Relaxed structures: amorphous Si58Al31Zr11 oxide

A learned potential made each cell by melting and quenching, and DFT then relaxed it at 0 K.

A cell of the glass, with its volume free (Al12O66Si20Zr4), relaxed in r2SCAN+rVV10:
102
Lattice="10.9726 0 0 0 10.9726 0 0 0 10.9726" pbc="T T T"
O 7.445 8.856 0.01
O 9.449 0.527 0.245
O 5.997 4.103 0.206
Si 7.582 3.85 0.364
O 3.085 5.27 0.444
O 5.794 10.933 0.426
O 2.775 8.967 0.524
Si 10.884 10.754 0.646
Al 4.43 4.13 0.975
O 3.462 2.729 1.122
O 9.094 7.222 1.051
O 0.585 6.893 1.167
Si 7.56 7.867 1.272
O 10.444 9.38 1.315
O 6.381 6.781 1.378
Al 2.182 6.226 1.739
O 0.659 0.612 1.832
Si 10.426 7.891 1.834
O 7.918 3.324 1.857
Al 5.253 0.277 2.015
O 3.492 0.21 2.112
Al 3.364 9.175 2.126
Zr 2.326 1.78 2.33
O 3.523 7.247 2.286
Al 5.125 6.6 2.586
O 4.712 4.835 2.693
O 7.618 8.715 2.674
O 5.16 9.529 2.7
O 6.122 1.57 2.768
O 1.733 4.892 2.772
O 8.722 1.091 3.043
Si 7.565 2.227 3.027
O 0.328 2.743 3.093
O 10.227 7.912 3.381
O 2.296 9.252 3.479
Si 0.582 4.24 3.695
Si 6.311 8.795 3.651
O 10.303 5.206 3.932
Zr 10.427 1.029 3.96
O 3.463 2.893 4.009
O 5.763 7.337 4.017
Si 4.23 4.317 4.217
O 1.994 0.87 4.432
O 7.732 2.993 4.481
Al 10.636 6.801 4.578
Si 1.817 10.171 4.639
O 0.196 10.12 4.8
O 6.579 9.726 4.936
O 3.438 5.458 5.005
O 1.319 6.96 4.977
O 5.526 4.081 5.121
O 4.691 0.626 5.185
O 1.116 3.788 5.182
Al 3.357 1.706 5.353
Si 7.003 3.812 5.672
O 9.855 0.956 5.789
Si 2.441 6.355 5.92
Si 5.658 10.605 5.949
O 7.735 5.224 6.062
O 9.713 6.993 6.087
O 2.53 10.015 6.07
Al 10.554 10.423 6.511
Si 0.718 4.149 6.694
O 3.303 7.51 6.652
O 6.771 0.45 6.837
Si 9.058 5.679 6.835
O 3.41 2.441 6.913
O 10.116 4.482 6.878
O 4.866 9.61 6.98
O 6.91 3.101 7.131
O 1.679 5.419 7.064
Si 3.34 9.057 7.085
O 0.425 8.914 7.197
O 9.044 9.452 7.2
O 0.884 2.826 7.538
Al 9.981 7.975 7.678
Al 7.936 10.542 7.842
O 0.443 0.252 7.918
O 9.076 6.416 8.318
Si 3.389 2.622 8.52
O 8.729 0.977 8.565
Si 0.785 1.672 8.648
Zr 6.623 1.84 8.559
O 2.691 9.308 8.59
Al 0.875 9.552 8.842
O 3.187 4.153 9.046
O 4.821 2.117 9.094
O 6.769 10.556 9.122
O 2.285 1.665 9.249
O 2.926 6.844 9.434
O 10.67 8.061 9.394
O 10.658 2.247 9.718
Si 2.482 5.383 9.835
O 0.841 5.236 9.919
O 5.094 8.702 9.931
Si 9.24 1.542 10.002
Al 3.415 8.408 10.029
O 7.897 2.518 10.269
Zr 10.151 6.241 10.274
O 0.736 10.538 10.284
Si 6.19 9.743 10.407
O 8.682 4.902 10.786
